Relaxed point defects in NaBiO3 (R-3c)

Each is one defect in a periodic cell, named by the atoms that it adds and removes. Nearby atoms may have rearranged, and its site needn't be the most stable one. Unless it was free, the lattice is the bulk crystal's, which may come from another functional.

O in place of one Na atom (Bi12Na11O37, charge +2, atomic moments summing to 0.9 μB), loosely relaxed in r2SCAN:
60
Lattice="-8.3598 -4.8265 0 -8.3598 4.8265 0 -2.7866 -1.6088 -10.8705" pbc="T T T"
Bi -5.713 -0.073 -10.799
Bi -16.702 -0.023 -10.699
Bi -11.14 0.082 -10.704
O -15.054 -3.435 -9.718
O -9.501 -3.401 -9.654
O -17.333 -1.704 -9.66
O -11.764 -1.707 -9.709
O -6.292 -1.718 -9.686
O -14.918 0.246 -9.651
O -9.298 0.235 -9.724
O -12.332 1.408 -9.636
O -12.344 -4.544 -9.134
Na -13.941 -1.642 -8.634
Na -8.3 -1.588 -8.575
O -3.947 -0.699 -8.196
Na -10.934 -2.922 -7.775
Na -8.561 1.623 -7.799
Na -13.815 1.614 -7.718
O -3.69 -0.122 -6.983
O -14.623 -3.135 -6.677
O -8.956 -3.141 -6.663
O -14.858 -0.239 -6.661
O -12.244 -1.444 -6.635
O -6.663 -1.432 -6.627
O -9.334 -0.307 -6.604
O -11.779 1.662 -6.563
O -9.416 3.377 -6.628
Bi -16.657 -0.003 -5.608
Bi -11.121 -0.06 -5.518
Bi -5.693 0.043 -5.546
Bi -8.363 -1.658 -5.251
Bi -13.916 -1.59 -5.314
Bi -10.986 3.097 -5.26
O -4.484 -1.273 -4.422
O -10.027 -4.981 -4.293
O -15.713 -1.37 -4.251
O -4.871 1.509 -4.283
O -7.66 -3.331 -4.208
O -10.146 -1.418 -4.176
O -12.782 -0.216 -4.196
O -7.241 -0.228 -4.166
O -10.402 1.454 -4.148
Na -11.162 -3.276 -3.219
Na -13.877 1.603 -3.173
Na -8.3 1.624 -3.118
Na -8.353 -4.796 -2.286
Na -5.52 0.024 -2.29
Na -11.124 -0.051 -2.227
O -7.605 0.208 -1.264
O -4.458 1.852 -1.323
O -7.229 -3.028 -1.2
O -4.61 -1.855 -1.193
O -13.258 0.111 -1.244
O -2.116 0.068 -1.206
O -10.002 1.765 -1.207
O -7.413 3.029 -1.208
O -10.06 -1.949 -0.996
Bi -8.189 -1.458 -0.252
Bi -13.955 -1.57 -0.201
Bi -11.155 3.167 -0.15

O in place of one Bi atom (Bi11Na12O37, charge +1, atomic moments summing to 1.7 μB), loosely relaxed in r2SCAN:
60
Lattice="-8.3598 -4.8265 0 -8.3598 4.8265 0 -2.7866 -1.6088 -10.8705" pbc="T T T"
Bi -16.668 0.004 -10.733
Bi -11.107 0.009 -10.746
Bi -5.513 -0.005 -10.716
O -12.064 -4.583 -9.653
O -9.428 -3.359 -9.714
O -17.352 -1.68 -9.673
O -11.791 -1.681 -9.687
O -6.198 -1.704 -9.699
O -14.847 0.245 -9.716
O -9.311 0.257 -9.671
O -12.226 1.472 -9.745
O -15.007 -3.412 -9.644
Na -8.276 -1.57 -8.661
Na -13.892 -1.609 -8.602
Na -11.024 3.109 -8.463
Na -10.988 -3.04 -7.884
Na -13.923 1.554 -7.796
Na -8.348 1.606 -7.717
O -8.878 -3.07 -6.833
O -11.864 1.562 -6.813
O -14.818 -0.285 -6.675
O -9.467 3.367 -6.704
O -12.244 -1.611 -6.564
O -9.297 -0.242 -6.634
O -6.269 1.603 -6.556
O -6.575 -1.535 -6.534
O -11.744 -4.574 -6.195
Bi -16.717 -0.076 -5.849
Bi -11.234 0.03 -5.727
Bi -5.585 -0.048 -5.46
Bi -13.959 -1.648 -5.262
Bi -8.427 -1.647 -5.312
O -10.992 -4.376 -5.172
O -11.488 2.866 -4.593
O -15.826 -1.342 -4.3
O -8.125 -3.478 -4.248
O -10.188 -1.11 -4.227
O -12.838 -0.213 -4.242
O -4.383 -1.627 -4.124
O -7.176 -0.418 -4.113
O -5.05 1.468 -4.054
O -10.988 1.799 -3.982
Na -11.229 -3.004 -3.093
Na -14.034 1.443 -3.116
Na -8.234 1.573 -3.136
Na -16.641 -0.038 -2.184
Na -11.162 0.008 -2.196
Na -5.552 0.034 -2.081
O -2.093 0.095 -1.277
O -9.951 1.799 -1.275
O -7.189 -3.039 -1.225
O -10.127 -1.861 -1.201
O -4.562 -1.864 -1.23
O -13.24 0.077 -1.219
O -7.66 0.083 -1.221
O -4.378 1.812 -1.195
O -7.292 2.928 -1.233
Bi -8.318 -1.608 -0.167
Bi -11.1 3.215 -0.21
Bi -13.88 -1.608 -0.128

O in place of one Bi atom (Bi11Na12O37, charge +3, atomic moments summing to 1.7 μB), loosely relaxed in r2SCAN:
60
Lattice="-8.3598 -4.8265 0 -8.3598 4.8265 0 -2.7866 -1.6088 -10.8705" pbc="T T T"
Bi -8.382 -4.828 -10.726
Bi -11.202 0.097 -10.692
Bi -5.74 -0.032 -10.598
O -6.451 -1.761 -9.687
O -17.467 -1.665 -9.71
O -14.939 0.232 -9.706
O -15.196 -3.364 -9.649
O -9.548 -3.43 -9.609
O -11.778 -1.659 -9.646
O -9.413 0.326 -9.647
O -12.352 1.495 -9.628
O -12.644 -4.318 -8.91
Na -13.939 -1.624 -8.678
Na -8.492 -1.538 -8.601
Na -10.96 3.029 -8.425
Na -5.81 -3.21 -7.888
O -4.11 -0.251 -7.752
Na -8.345 1.701 -7.753
Na -11.02 -3.044 -7.68
O -14.62 -2.991 -6.77
O -6.874 -1.389 -6.838
O -9.437 3.448 -6.675
O -12.11 -1.286 -6.602
O -14.785 -0.147 -6.584
O -9.061 -3.116 -6.532
O -9.263 -0.079 -6.469
O -12.17 1.968 -6.381
Bi -5.576 0.043 -6.017
Bi -16.653 -0.097 -5.641
O -4.445 -2.194 -5.469
Bi -13.801 -1.59 -5.355
Bi -11.035 0.082 -5.414
Bi -8.285 -1.654 -5.226
O -12.961 -3.474 -4.609
O -10.595 3.157 -4.52
O -6.825 -0.406 -4.305
O -15.548 -1.412 -4.25
O -7.824 -3.44 -4.15
O -12.668 -0.192 -4.118
O -10.287 1.884 -4.066
O -9.977 -1.156 -4.039
O -1.502 -0.716 -3.908
Na -11.078 -3.21 -3.102
Na -14.014 1.466 -3.12
Na -8.131 1.625 -3.113
Na -5.564 0.056 -2.266
Na -8.349 -4.811 -2.133
Na -11.171 -0.104 -2.022
O -4.642 -1.856 -1.252
O -7.28 -2.987 -1.187
O -13.333 0.102 -1.241
O -7.666 0.194 -1.228
O -10.06 1.776 -1.176
O -4.445 1.847 -1.232
O -7.437 2.987 -1.22
O -2.107 0.146 -1.093
O -10.137 -1.9 -0.875
Bi -14.003 -1.581 -0.18
Bi -2.844 -1.609 -0.175
Bi -8.25 -1.456 -0.175

O in place of one Bi atom (Bi11Na12O37, charge -1), loosely relaxed in r2SCAN:
60
Lattice="-8.3598 -4.8265 0 -8.3598 4.8265 0 -2.7866 -1.6088 -10.8705" pbc="T T T"
Bi -8.371 -4.831 -10.737
Bi -11.159 0.013 -10.731
Bi -5.553 0.002 -10.73
O -12.079 -4.598 -9.74
O -15.047 -3.395 -9.657
O -9.479 -3.363 -9.711
O -17.443 -1.695 -9.709
O -11.843 -1.689 -9.692
O -6.29 -1.694 -9.727
O -14.906 0.241 -9.713
O -9.335 0.22 -9.69
O -12.286 1.481 -9.743
Na -8.355 -1.615 -8.562
Na -13.942 -1.609 -8.486
Na -2.785 -1.597 -8.241
Na -11.14 -3.185 -7.732
Na -13.944 1.594 -7.741
Na -8.348 1.593 -7.704
O -17.679 -1.402 -6.884
O -3.913 -0.111 -6.924
O -11.854 1.493 -6.946
O -9.093 -3.113 -6.625
O -6.686 -1.512 -6.614
O -9.284 -0.224 -6.617
O -12.228 -1.532 -6.51
O -14.861 -0.179 -6.52
O -6.358 1.703 -6.512
Bi -16.816 -0.114 -5.677
Bi -5.434 -0.026 -5.681
Bi -11.195 0.135 -5.686
Bi -8.359 -1.614 -5.294
Bi -13.934 -1.607 -5.22
O -11.151 3.214 -4.704
O -8.077 -3.422 -4.151
O -15.782 -1.356 -4.192
O -4.148 -1.394 -4.178
O -10.075 -0.964 -4.16
O -1.929 -0.548 -4.17
O -6.946 -0.447 -4.157
O -12.795 -0.12 -4.206
O -4.87 1.487 -4.192
O -10.662 1.923 -4.175
Na -11.102 -3.208 -3.201
Na -5.61 -3.178 -3.208
Na -8.375 1.563 -3.208
Na -11.219 -0.012 -2.277
Na -5.556 0.085 -2.257
Na -16.661 -0.049 -2.245
O -7.218 -3.024 -1.257
O -2.112 0.1 -1.251
O -4.618 -1.858 -1.234
O -10.18 -1.848 -1.232
O -13.269 0.077 -1.218
O -7.686 0.096 -1.231
O -10.022 1.764 -1.246
O -4.426 1.815 -1.212
O -7.359 2.932 -1.221
Bi -8.362 -1.603 -0.191
Bi -2.795 -1.608 -0.21
Bi -13.932 -1.611 -0.137

O in place of one Bi atom (Bi11Na12O37, charge -3), loosely relaxed in r2SCAN:
60
Lattice="-8.3598 -4.8265 0 -8.3598 4.8265 0 -2.7866 -1.6088 -10.8705" pbc="T T T"
Bi -16.723 -0.045 -10.742
Bi -11.164 -0.027 -10.724
Bi -5.569 -0.029 -10.739
O -12.097 -4.633 -9.737
O -15.049 -3.415 -9.669
O -9.485 -3.41 -9.707
O -17.462 -1.737 -9.736
O -11.866 -1.727 -9.693
O -6.29 -1.722 -9.712
O -14.912 0.194 -9.696
O -9.328 0.171 -9.713
O -12.289 1.438 -9.729
Na -8.371 -1.651 -8.533
Na -13.959 -1.605 -8.423
Na -2.751 -1.487 -8.103
Na -11.17 -3.135 -7.652
Na -5.587 -3.143 -7.659
Na -8.269 1.524 -7.612
O -17.523 -1.375 -6.998
O -11.844 1.566 -6.99
O -9.386 -0.285 -6.754
O -3.904 -0.042 -6.822
O -6.755 -1.436 -6.666
O -9.096 -3.122 -6.641
O -12.234 -1.412 -6.596
O -14.62 -3.079 -6.531
O -14.824 -0.116 -6.518
Bi -16.775 -0.102 -5.67
Bi -11.17 0.224 -5.711
Bi -5.457 -0.062 -5.56
Bi -8.404 -1.553 -5.33
Bi -13.857 -1.573 -5.239
O -7.411 0.006 -4.386
O -10.875 3.084 -4.351
O -10.218 -1.151 -4.286
O -8.055 -3.33 -4.157
O -13.19 -3.237 -4.155
O -15.622 -1.247 -4.152
O -12.757 -0.032 -4.242
O -10.284 1.745 -4.215
O -5.007 -1.337 -4.076
O -1.58 -0.718 -4.056
Na -11.035 -3.246 -3.318
Na -5.761 -3.234 -3.326
Na -8.237 1.718 -3.188
Na -11.17 0.004 -2.401
Na -5.577 -0.016 -2.366
Na -16.673 -0.054 -2.297
O -7.231 -3.077 -1.24
O -10.186 -1.872 -1.235
O -4.619 -1.881 -1.201
O -13.236 0.032 -1.218
O -7.669 0.054 -1.204
O -2.106 0.064 -1.24
O -10.028 1.73 -1.234
O -4.452 1.742 -1.201
O -7.389 2.918 -1.214
Bi -8.366 -1.641 -0.179
Bi -11.16 3.182 -0.187
Bi -5.576 3.175 -0.153

O in place of one Bi atom (Bi11Na12O37, charge +2, atomic moments summing to 0.9 μB), loosely relaxed in r2SCAN:
60
Lattice="-8.3598 -4.8265 0 -8.3598 4.8265 0 -2.7866 -1.6088 -10.8705" pbc="T T T"
Bi -8.392 -4.798 -10.738
Bi -11.209 0.105 -10.71
Bi -5.747 -0.009 -10.594
O -6.453 -1.736 -9.673
O -17.49 -1.632 -9.718
O -14.961 0.26 -9.69
O -9.425 0.354 -9.651
O -9.549 -3.388 -9.621
O -15.201 -3.33 -9.644
O -11.794 -1.631 -9.641
O -12.35 1.494 -9.625
O -12.605 -4.29 -9.009
Na -13.923 -1.609 -8.593
Na -8.505 -1.499 -8.596
Na -10.915 2.916 -8.32
O -4.018 -0.239 -7.859
Na -5.811 -3.195 -7.789
Na -11.004 -3.064 -7.673
Na -8.247 1.644 -7.676
O -6.906 -1.273 -6.895
O -14.516 -3.108 -6.712
O -9.37 3.405 -6.663
O -9.01 -3.121 -6.581
O -12.093 -1.36 -6.563
O -14.751 -0.236 -6.586
O -9.307 -0.094 -6.52
O -12.193 1.843 -6.438
Bi -5.415 -0.09 -5.964
Bi -16.63 -0.117 -5.656
O -4.667 -2.311 -5.587
Bi -11.081 0.122 -5.453
Bi -13.779 -1.668 -5.307
Bi -8.274 -1.629 -5.273
O -4.598 1.326 -4.479
O -10.712 3.215 -4.424
O -6.78 -0.494 -4.293
O -7.849 -3.448 -4.178
O -15.546 -1.434 -4.233
O -9.944 -1.089 -4.063
O -12.663 -0.237 -4.093
O -10.34 1.971 -4.011
O -1.553 -0.64 -3.907
Na -14.005 1.507 -3.217
Na -11.032 -3.167 -3.12
Na -8.157 1.6 -3.14
Na -5.563 0.082 -2.286
Na -8.344 -4.804 -2.168
Na -11.187 -0.069 -2.071
O -13.347 0.134 -1.254
O -7.304 -2.97 -1.183
O -4.636 -1.829 -1.25
O -7.688 0.189 -1.224
O -10.076 1.798 -1.181
O -4.466 1.868 -1.215
O -7.437 2.992 -1.233
O -2.111 0.164 -1.08
O -10.165 -1.879 -0.909
Bi -2.844 -1.588 -0.151
Bi -14.011 -1.544 -0.174
Bi -8.293 -1.457 -0.157

O in place of one Bi atom (Bi11Na12O37, charge +4, atomic moments summing to 2.6 μB), loosely relaxed in r2SCAN:
60
Lattice="-8.3598 -4.8265 0 -8.3598 4.8265 0 -2.7866 -1.6088 -10.8705" pbc="T T T"
Bi -5.764 -0.05 -10.785
Bi -16.726 -0.01 -10.711
Bi -11.183 0.082 -10.69
O -15.113 -3.406 -9.709
O -17.4 -1.687 -9.668
O -11.791 -1.713 -9.707
O -6.351 -1.713 -9.704
O -14.945 0.267 -9.666
O -9.378 0.3 -9.657
O -9.588 -3.463 -9.626
O -12.33 1.474 -9.621
O -12.719 -4.295 -8.697
Na -13.946 -1.608 -8.671
Na -8.408 -1.553 -8.635
Na -10.918 2.967 -8.421
Na -5.776 -3.196 -7.862
O -4.269 -0.386 -7.783
Na -10.964 -2.86 -7.735
Na -8.313 1.696 -7.739
O -6.848 -1.362 -6.791
O -14.593 -3.012 -6.732
O -9.468 3.451 -6.693
O -9.036 -3.093 -6.591
O -12.121 -1.258 -6.587
O -14.792 -0.152 -6.606
O -9.279 -0.063 -6.458
O -12.209 2.031 -6.307
Bi -5.632 0.052 -5.85
Bi -16.669 -0.095 -5.684
O -4.489 -2.162 -5.375
Bi -11.047 0.112 -5.392
Bi -13.808 -1.555 -5.34
Bi -8.331 -1.653 -5.226
O -12.99 -3.459 -4.524
O -10.629 3.158 -4.453
O -15.572 -1.397 -4.266
O -7.874 -3.446 -4.174
O -6.918 -0.401 -4.225
O -12.689 -0.163 -4.107
O -10.02 -1.174 -4.047
O -10.282 1.889 -4.031
O -1.514 -0.711 -3.895
Na -11.028 -3.237 -3.203
Na -14.043 1.458 -3.106
Na -8.12 1.638 -3.102
Na -5.537 0.045 -2.271
Na -16.691 -0.003 -2.184
Na -11.175 -0.106 -2.038
O -7.62 0.217 -1.252
O -4.482 1.872 -1.32
O -7.245 -3.021 -1.215
O -4.635 -1.849 -1.219
O -13.314 0.103 -1.227
O -2.12 0.099 -1.184
O -10.048 1.745 -1.162
O -7.446 3.004 -1.198
O -10.091 -1.942 -0.971
Bi -8.206 -1.457 -0.266
Bi -14.005 -1.574 -0.185
Bi -11.183 3.19 -0.168

O in place of one Bi atom (Bi11Na12O37, charge -2, atomic moments summing to 0.9 μB), loosely relaxed in r2SCAN:
60
Lattice="-8.3598 -4.8265 0 -8.3598 4.8265 0 -2.7866 -1.6088 -10.8705" pbc="T T T"
Bi -16.73 -0.032 -10.73
Bi -11.163 -0.012 -10.73
Bi -5.565 -0.016 -10.735
O -12.103 -4.609 -9.722
O -15.053 -3.401 -9.675
O -9.487 -3.396 -9.698
O -17.459 -1.73 -9.73
O -11.856 -1.71 -9.689
O -6.282 -1.707 -9.702
O -14.913 0.213 -9.688
O -9.33 0.191 -9.711
O -12.278 1.459 -9.729
Na -13.94 -1.605 -8.459
Na -8.367 -1.633 -8.539
Na -2.764 -1.544 -8.154
Na -11.162 -3.184 -7.684
Na -5.587 -3.178 -7.686
Na -8.293 1.574 -7.672
O -17.559 -1.345 -6.981
O -11.857 1.55 -6.945
O -3.842 -0.089 -6.779
O -9.335 -0.23 -6.687
O -9.085 -3.098 -6.643
O -12.233 -1.47 -6.579
O -6.715 -1.465 -6.618
O -14.646 -3.11 -6.532
O -14.824 -0.142 -6.531
Bi -16.771 -0.082 -5.685
Bi -11.19 0.171 -5.711
Bi -5.43 -0.052 -5.593
Bi -8.39 -1.565 -5.313
Bi -13.888 -1.595 -5.242
O -10.893 3.126 -4.617
O -7.249 -0.154 -4.262
O -8.051 -3.363 -4.163
O -15.691 -1.282 -4.186
O -10.179 -1.092 -4.244
O -12.769 -0.074 -4.235
O -4.864 1.56 -4.158
O -10.365 1.836 -4.245
O -4.834 -1.34 -4.056
O -1.711 -0.668 -4.119
Na -5.731 -3.26 -3.264
Na -11.093 -3.206 -3.261
Na -8.258 1.649 -3.203
Na -11.195 -0.005 -2.352
Na -16.701 -0.062 -2.289
Na -5.572 0.002 -2.327
O -7.233 -3.062 -1.238
O -10.182 -1.868 -1.236
O -4.618 -1.872 -1.191
O -13.258 0.053 -1.224
O -7.678 0.066 -1.21
O -2.115 0.073 -1.239
O -10.034 1.745 -1.231
O -4.441 1.766 -1.211
O -7.381 2.918 -1.23
Bi -13.939 -1.638 -0.16
Bi -8.367 -1.629 -0.176
Bi -11.157 3.196 -0.179

Na in place of one O atom (Bi12Na13O35, charge +1), loosely relaxed in r2SCAN:
60
Lattice="-8.3598 -4.8265 0 -8.3598 4.8265 0 -2.7866 -1.6088 -10.8705" pbc="T T T"
Bi -13.704 -4.764 -10.821
Bi -16.756 -0.049 -10.718
Bi -11.154 0.092 -10.726
O -11.844 -1.76 -9.869
O -9.734 -3.533 -9.714
O -6.269 -1.671 -9.663
O -15.078 -3.385 -9.561
O -17.444 -1.703 -9.65
O -9.366 0.228 -9.632
O -14.99 0.284 -9.631
O -12.321 1.432 -9.615
Na -8.48 -1.75 -8.737
Na -13.928 -1.517 -8.683
Na -11.005 2.924 -8.486
Na -5.911 -0.077 -8.1
Na -13.969 1.552 -7.69
Na -8.318 1.695 -7.66
Na -11.061 -3.164 -7.647
O -8.948 -3.125 -6.735
O -12.268 -1.436 -6.678
O -14.914 -0.328 -6.7
O -9.298 -0.238 -6.669
O -11.833 1.71 -6.65
O -9.506 3.414 -6.684
O -3.882 -0.255 -6.61
O -6.589 -1.432 -6.496
O -6.219 1.589 -6.534
Bi -16.698 0.001 -5.634
Bi -11.129 0.009 -5.623
Bi -13.912 -1.601 -5.298
Bi -8.355 -1.616 -5.316
Bi -5.557 -0.006 -5.292
Bi -11.126 3.227 -5.299
O -10.011 -4.954 -4.309
O -7.68 -3.312 -4.275
O -15.737 -1.36 -4.276
O -10.191 -1.391 -4.325
O -12.803 -0.134 -4.284
O -10.428 1.528 -4.272
O -4.473 -1.335 -4.073
O -7.285 -0.237 -4.103
O -4.884 1.598 -4.097
Na -11.076 -3.198 -3.188
Na -8.328 1.635 -3.153
Na -5.591 -3.217 -3.147
Na -16.741 -0.051 -2.33
Na -11.18 0.054 -2.315
Na -5.317 0.125 -2.136
O -9.955 -1.768 -1.484
O -7.214 -3.085 -1.3
O -2.154 -0.01 -1.3
O -7.458 0.298 -1.273
O -13.218 0.067 -1.151
O -10.035 1.813 -1.178
O -4.259 1.9 -1.181
O -4.691 -1.84 -1.137
O -7.331 3.047 -1.139
Bi -8.2 -1.425 -0.501
Bi -13.866 -1.635 -0.072
Bi -2.855 -1.581 -0.117

Na in place of one O atom (Bi12Na13O35, charge +3), loosely relaxed in r2SCAN:
60
Lattice="-8.3598 -4.8265 0 -8.3598 4.8265 0 -2.7866 -1.6088 -10.8705" pbc="T T T"
Bi -11.184 0.072 -10.716
Bi -8.375 -4.812 -10.619
O -14.956 -3.46 -9.826
O -11.859 -1.749 -9.781
O -6.128 -1.516 -9.731
O -9.34 0.252 -9.7
O -9.722 -3.529 -9.573
O -17.335 -1.697 -9.56
O -12.318 1.462 -9.624
O -14.971 0.374 -9.545
Na -8.452 -1.671 -8.558
Na -13.921 -1.496 -8.592
Na -10.962 2.914 -8.434
Na -5.704 0.009 -8.175
Na -11.014 -3.19 -7.512
Na -13.898 1.548 -7.549
Na -8.33 1.64 -7.528
O -8.918 -3.133 -6.686
O -14.876 -0.325 -6.691
O -3.819 -0.282 -6.654
O -9.467 3.405 -6.671
O -14.525 -3.216 -6.617
O -12.213 -1.447 -6.643
O -6.608 -1.386 -6.604
O -9.289 -0.277 -6.646
O -11.775 1.679 -6.637
Bi -16.658 -0.016 -5.622
Bi -11.093 -0.009 -5.574
Bi -5.522 -0.016 -5.391
Bi -13.881 -1.609 -5.303
Bi -8.302 -1.622 -5.291
Bi -11.087 3.204 -5.293
O -9.966 -4.991 -4.287
O -7.628 -3.32 -4.255
O -15.694 -1.373 -4.27
O -10.095 -1.349 -4.225
O -12.761 -0.181 -4.238
O -10.416 1.521 -4.233
O -4.863 1.559 -4.17
O -4.475 -1.357 -4.137
O -7.208 -0.23 -4.135
Na -11.077 -3.224 -3.496
Na -13.906 1.574 -3.191
Na -8.326 1.635 -3.215
Na -8.369 -4.798 -2.399
Na -11.173 0.046 -2.345
Na -5.553 -0.01 -2.323
O -2.209 0.005 -1.378
O -4.657 1.924 -1.439
O -7.608 0.244 -1.273
O -7.234 -3.055 -1.181
O -10.044 -1.937 -1.204
O -10.082 1.769 -1.152
O -13.258 0.156 -1.135
O -7.493 3.111 -1.13
O -4.705 -1.737 -1.031
Bi -8.21 -1.448 -0.327
Bi -3.019 1.579 -0.299
Bi -14.023 -1.528 -0.15
Bi -2.825 -1.623 -0.106

Na in place of one O atom (Bi12Na13O35, charge -1), loosely relaxed in r2SCAN:
60
Lattice="-8.3598 -4.8265 0 -8.3598 4.8265 0 -2.7866 -1.6088 -10.8705" pbc="T T T"
Bi -16.854 -0.232 -10.815
Bi -5.541 -0.102 -10.479
O -11.933 -1.876 -9.835
O -15.073 0.055 -9.758
O -9.809 -3.792 -9.695
O -17.662 -1.907 -9.697
O -9.54 -0.031 -9.742
O -12.398 1.192 -9.68
O -6.41 -1.949 -9.627
O -15.273 -3.446 -9.523
Na -8.46 -1.839 -8.805
Na -13.953 -1.566 -8.674
Na -10.724 -5.517 -8.47
Na -10.64 1.259 -8.293
Na -5.558 -3.024 -7.724
Na -11.136 -2.742 -7.671
Na -8.08 1.866 -7.603
O -9.014 -2.894 -6.768
O -6.636 -1.143 -6.757
O -14.419 -2.865 -6.717
O -17.784 -1.258 -6.66
O -14.858 -0.047 -6.67
O -3.663 0.032 -6.704
O -9.403 0.11 -6.657
O -12.207 -1.098 -6.603
O -11.851 1.923 -6.565
Bi -8.309 -4.573 -5.635
Bi -5.499 0.243 -5.645
Bi -8.322 -1.335 -5.419
Bi -11.129 0.259 -5.419
Bi -13.888 -1.368 -5.274
Bi -2.734 -1.348 -5.295
O -7.612 -3.021 -4.36
O -7.189 0.101 -4.352
O -9.977 -4.72 -4.277
O -15.742 -1.162 -4.282
O -4.556 -1.108 -4.271
O -13.192 -3.077 -4.248
O -10.091 -1.139 -4.226
O -10.424 1.826 -4.176
O -12.808 0.057 -4.135
Na -5.621 -3.019 -3.208
Na -8.317 1.719 -3.235
Na -11.165 -3.159 -3.054
Na -16.826 -0.163 -2.3
Na -5.538 0.031 -2.323
Na -11.297 -0.086 -2.217
O -7.252 -3.273 -1.396
O -7.723 0.027 -1.418
O -10.344 -1.958 -1.317
O -10.186 1.689 -1.302
O -4.773 -1.976 -1.229
O -13.333 -0.173 -1.178
O -7.423 2.819 -1.25
O -2.148 -0.079 -1.143
O -4.427 1.554 -0.993
Bi -8.438 -1.7 -0.507
Bi -11.312 3.11 -0.172
Bi -5.645 2.987 -0.084
Bi -8.523 1.457 -0.026

Na in place of one O atom (Bi12Na13O35, charge +2, atomic moments summing to 0.8 μB), loosely relaxed in r2SCAN:
60
Lattice="-8.3598 -4.8265 0 -8.3598 4.8265 0 -2.7866 -1.6088 -10.8705" pbc="T T T"
Bi -16.734 -0.024 -10.671
Bi -11.162 0.081 -10.723
O -11.848 -1.757 -9.836
O -15.01 -3.403 -9.676
O -6.212 -1.6 -9.694
O -9.344 0.241 -9.664
O -9.712 -3.53 -9.648
O -17.376 -1.708 -9.606
O -14.975 0.339 -9.584
O -12.314 1.445 -9.624
Na -8.481 -1.718 -8.653
Na -13.918 -1.498 -8.635
Na -10.982 2.918 -8.461
Na -5.829 -0.04 -8.127
Na -11.051 -3.188 -7.552
Na -13.94 1.551 -7.62
Na -8.331 1.672 -7.61
O -8.941 -3.128 -6.712
O -12.251 -1.442 -6.66
O -14.905 -0.33 -6.699
O -9.3 -0.256 -6.657
O -9.499 3.409 -6.68
O -3.859 -0.269 -6.627
O -6.205 1.597 -6.569
O -11.813 1.696 -6.644
O -6.604 -1.414 -6.541
Bi -16.688 -0.009 -5.631
Bi -11.119 0 -5.6
Bi -13.909 -1.604 -5.299
Bi -8.339 -1.619 -5.301
Bi -5.548 -0.011 -5.334
Bi -11.116 3.214 -5.293
O -10.002 -4.965 -4.305
O -7.666 -3.319 -4.264
O -15.728 -1.366 -4.273
O -10.155 -1.369 -4.273
O -12.794 -0.151 -4.266
O -10.429 1.524 -4.252
O -4.48 -1.344 -4.098
O -7.251 -0.243 -4.11
O -4.88 1.582 -4.131
Na -11.091 -3.213 -3.316
Na -5.582 -3.224 -3.159
Na -8.333 1.628 -3.185
Na -16.728 -0.018 -2.376
Na -11.185 0.061 -2.344
Na -5.417 0.068 -2.23
O -9.977 -1.821 -1.399
O -2.162 -0.01 -1.339
O -7.509 0.275 -1.269
O -4.417 1.901 -1.297
O -7.213 -3.077 -1.242
O -10.05 1.791 -1.168
O -4.687 -1.804 -1.094
O -13.226 0.103 -1.143
O -7.398 3.073 -1.141
Bi -8.19 -1.437 -0.42
Bi -11.105 -3.177 -0.106
Bi -13.931 -1.594 -0.119
Bi -2.834 -1.6 -0.118

Na in place of one Bi atom (Bi11Na13O36, charge -4), relaxed in r2SCAN:
60
Lattice="-8.3598 -4.8265 0 -8.3598 4.8265 0 -2.7866 -1.6088 -10.8705" pbc="T T T"
Bi -16.723 -0.007 -10.721
Bi -11.155 0.01 -10.721
Bi -5.568 -0.002 -10.722
O -12.108 -4.596 -9.687
O -15.05 -3.383 -9.664
O -9.473 -3.372 -9.676
O -17.438 -1.698 -9.69
O -11.849 -1.682 -9.664
O -6.298 -1.69 -9.692
O -14.906 0.227 -9.675
O -9.324 0.214 -9.694
O -12.276 1.462 -9.684
Na -8.361 -1.616 -8.485
Na -13.94 -1.611 -8.412
Na -2.792 -1.606 -8.208
Na -5.591 -3.212 -7.557
Na -11.127 -3.197 -7.547
Na -8.35 1.583 -7.547
O -17.711 -1.411 -6.785
O -3.86 -0.151 -6.78
O -11.859 1.558 -6.796
O -8.988 -3.131 -6.706
O -6.721 -1.398 -6.7
O -9.362 -0.3 -6.706
O -14.626 -3.129 -6.59
O -12.268 -1.453 -6.587
O -14.905 -0.238 -6.588
Bi -16.817 -0.059 -5.581
Bi -5.477 -0.052 -5.576
Bi -11.149 0.108 -5.584
Bi -13.937 -1.604 -5.252
Bi -8.358 -1.607 -5.328
Na -2.788 -1.609 -5.222
O -7.554 -3.261 -4.319
O -10.199 -1.492 -4.329
O -7.336 -0.075 -4.324
O -15.705 -1.345 -4.171
O -12.821 -0.204 -4.175
O -4.927 1.558 -4.164
O -9.88 -4.909 -4.133
O -4.741 -1.266 -4.122
O -10.465 1.351 -4.13
Na -11.167 -3.321 -3.326
Na -13.846 1.651 -3.326
Na -8.442 1.672 -3.326
Na -8.33 -4.779 -2.432
Na -11.123 -0.049 -2.436
Na -5.628 0.007 -2.425
O -7.24 -3.043 -1.199
O -10.179 -1.833 -1.183
O -4.617 -1.843 -1.179
O -13.217 0.078 -1.185
O -7.667 0.079 -1.182
O -2.088 0.088 -1.195
O -10.034 1.754 -1.195
O -4.456 1.772 -1.188
O -7.393 2.983 -1.188
Bi -2.793 -1.611 -0.152
Bi -13.935 -1.61 -0.14
Bi -8.363 -1.607 -0.131
